Relaxed crystal structures

InAlSiO4 (P63), relaxed in r2SCAN+rVV10:
{"group": "P6_3", "cell": {"a": 5.2, "c": 8.874}, "sites": [["In", "2a", 0, 0, 0.21], ["Al", "2b", "1/3", "2/3", -0.0199], ["Si", "2b", "1/3", "2/3", 0.3581], ["O", "6c", 0.6109, 0.0124, 0.9138], ["O", "2b", "1/3", "2/3", 0.1754]]}

InAlSiO4 (Pnma), relaxed in r2SCAN+rVV10:
{"group": "Pnma", "cell": {"a": 7.911, "b": 5.365, "c": 9.534}, "sites": [["In", "4c", 0.006, 0.25, 0.1743], ["Al", "4c", 0.3026, 0.25, 0.9155], ["Si", "4c", 0.2128, 0.25, 0.5754], ["O", "4c", 0.0145, 0.25, 0.5526], ["O", "4c", 0.2646, 0.25, 0.7379], ["O", "8d", 0.2004, 0.5066, 0.9976]]}

RbInSiO4 (Pna21), relaxed in r2SCAN+rVV10:
{"group": "Pna2_1", "cell": {"a": 8.775, "b": 9.352, "c": 5.635}, "sites": [["Rb", "4a", 0.4966, 0.2241, 0.75], ["In", "4a", 0.1903, 0.0791, 0.2265], ["Si", "4a", 0.2851, 0.4273, 0.2389], ["O", "4a", 0.9652, 0.0626, 0.3044], ["O", "4a", 0.2418, 0.2784, 0.1056], ["O", "4a", 0.2672, 0.0577, 0.565], ["O", "4a", 0.3019, 0.9466, -0.0053]]}

CsInSiO4 (Pna21), relaxed in r2SCAN+rVV10:
{"group": "Pna2_1", "cell": {"a": 9.367, "b": 9.615, "c": 5.629}, "sites": [["Cs", "4a", 0.4945, 0.2167, 0.75], ["In", "4a", 0.1847, 0.0802, 0.2347], ["Si", "4a", 0.2979, 0.4161, 0.2372], ["O", "4a", 0.97, 0.0861, 0.2554], ["O", "4a", 0.2411, 0.272, 0.1193], ["O", "4a", 0.2565, 0.0442, 0.5686], ["O", "4a", 0.2688, 0.9388, 0.0033]]}

Na3In5Si8O24 (C2), relaxed in r2SCAN+rVV10:
{"group": "C2", "cell": {"a": 12.425, "b": 9.226, "c": 9.937, "beta": 123.94}, "sites": [["In", "2a", 0, 0.305, 0], ["Na", "2b", 0, 0.8102, 0.5], ["Na", "4c", 0.7506, 0.6986, 0.7507], ["In", "2a", 0, 0.8951, 0], ["In", "2b", 0, 0.3986, 0.5], ["In", "4c", 0.7491, 0.111, 0.749], ["Si", "4c", -0.0049, 0.0899, 0.7012], ["Si", "4c", 0.4943, 0.093, 0.2066], ["Si", "4c", 0.7585, 0.9205, 0.0451], ["Si", "4c", 0.2543, 0.9195, 0.5453], ["O", "4c", 0.9479, 0.0739, 0.8246], ["O", "4c", 0.4513, 0.0848, 0.3346], ["O", "4c", 0.8019, 0.9287, 0.9178], ["O", "4c", 0.299, 0.9243, 0.4186], ["O", "4c", 0.0324, 0.2486, 0.6769], ["O", "4c", 0.5331, 0.2486, 0.1778], ["O", "4c", 0.7319, 0.7583, 0.0752], ["O", "4c", 0.2179, 0.7628, 0.5758], ["O", "4c", 0.8787, 0.0191, 0.5269], ["O", "4c", 0.3732, 0.0234, 0.033], ["O", "4c", 0.871, 0.9925, 0.2207], ["O", "4c", 0.3708, 0.9961, 0.7155]]}

Na3InSiO5 (Pna21), relaxed in r2SCAN:
{"group": "Pna2_1", "cell": {"a": 6.104, "b": 17.701, "c": 5.161}, "sites": [["Na", "4a", 0.1727, 0.0031, -0.0057], ["Na", "4a", 0.175, 0.1926, 0], ["Na", "4a", 0.1572, 0.5872, -0.0032], ["In", "4a", 0.3213, 0.3007, 0.5193], ["Si", "4a", 0.1728, 0.3985, 0.0187], ["O", "4a", 0.152, 0.2026, 0.4565], ["O", "4a", 0.187, 0.392, 0.341], ["O", "4a", 0.2937, 0.3181, 0.9182], ["O", "4a", 0.9179, 0.4001, 0.9363], ["O", "4a", 0.313, 0.4712, 0.9295]]}

YInSiO5 (C2/c), relaxed in r2SCAN:
{"group": "C2/c", "cell": {"a": 14.215, "b": 6.678, "c": 10.203, "beta": 122.06}, "sites": [["Y", "8f", 0.5361, 0.755, 0.4652], ["In", "8f", 0.1417, 0.3797, 0.8401], ["Si", "8f", 0.3149, 0.5882, 0.1962], ["O", "8f", 0.4088, 0.5085, 0.3655], ["O", "8f", 0.3749, 0.7868, 0.1749], ["O", "8f", 0.1997, 0.6413, 0.1839], ["O", "8f", 0.2965, 0.4227, 0.0665], ["O", "8f", 0.0189, 0.4042, 0.8951]]}

NaInSiO4 (Pnma), relaxed in r2SCAN+rVV10:
{"group": "Pnma", "cell": {"a": 10.652, "b": 6.22, "c": 5.046}, "sites": [["Na", "4a", 0, 0, 0], ["In", "4c", 0.2212, 0.25, 0.4916], ["Si", "4c", 0.3994, 0.25, 0.9414], ["O", "4c", 0.0432, 0.25, 0.6664], ["O", "4c", 0.3888, 0.25, 0.2592], ["O", "8d", 0.1742, 0.5479, 0.2928]]}

In2Al2Si3O10 (Fdd2), relaxed in r2SCAN:
{"group": "Fdd2", "cell": {"a": 17.854, "b": 19.315, "c": 6.545}, "sites": [["In", "16b", 0.0041, 0.1876, 0.111], ["Al", "16b", 0.042, 0.0887, 0.5103], ["Si", "8a", 0, 0, -0.1126], ["Si", "16b", 0.1524, 0.214, 0.5085], ["O", "16b", 0.0116, 0.0687, 0.7527], ["O", "16b", 0.0739, 0.1735, 0.4832], ["O", "16b", 0.1083, 0.029, 0.4133], ["O", "16b", 0.2168, 0.1604, 0.5849], ["O", "16b", 0.1761, 0.2418, 0.2829]]}

In2Ga2Si3O10 (Fdd2), relaxed in r2SCAN:
{"group": "Fdd2", "cell": {"a": 17.788, "b": 19.497, "c": 6.604}, "sites": [["In", "16b", 0.006, 0.1866, 0.111], ["Ga", "16b", 0.0409, 0.088, 0.5146], ["Si", "8a", 0, 0, -0.1052], ["Si", "16b", 0.1503, 0.2152, 0.5072], ["O", "16b", 0.0055, 0.0694, 0.7631], ["O", "16b", 0.0705, 0.1766, 0.4738], ["O", "16b", 0.112, 0.0272, 0.4191], ["O", "16b", 0.2133, 0.1598, 0.5777], ["O", "16b", 0.1755, 0.2466, 0.2891]]}

In2Si3B2O10 (Fdd2), relaxed in r2SCAN:
{"group": "Fdd2", "cell": {"a": 17.678, "b": 17.598, "c": 6.06}, "sites": [["In", "16b", 0.0246, 0.2021, 0.09], ["B", "16b", 0.0454, 0.0887, 0.4843], ["Si", "8a", 0, 0, -0.1607], ["Si", "16b", 0.1619, 0.2077, 0.5006], ["O", "16b", 0.0119, 0.0761, 0.6978], ["O", "16b", 0.0831, 0.1627, 0.4789], ["O", "16b", 0.0981, 0.0278, 0.42], ["O", "16b", 0.2336, 0.1538, 0.5631], ["O", "16b", 0.1763, 0.2387, 0.249]]}

In2Al2Si3O10 (Fdd2), relaxed in r2SCAN+rVV10:
{"group": "Fdd2", "cell": {"a": 17.411, "b": 19.138, "c": 6.523}, "sites": [["In", "16b", 0.0083, 0.1848, 0.111], ["Al", "16b", 0.0401, 0.0906, 0.5265], ["Si", "8a", 0, 0, -0.097], ["Si", "16b", 0.1497, 0.2175, 0.5245], ["O", "16b", 0.0074, 0.0699, 0.7682], ["O", "16b", 0.0685, 0.1775, 0.4993], ["O", "16b", 0.111, 0.0327, 0.4316], ["O", "16b", 0.2149, 0.1624, 0.597], ["O", "16b", 0.1736, 0.2463, 0.2983]]}
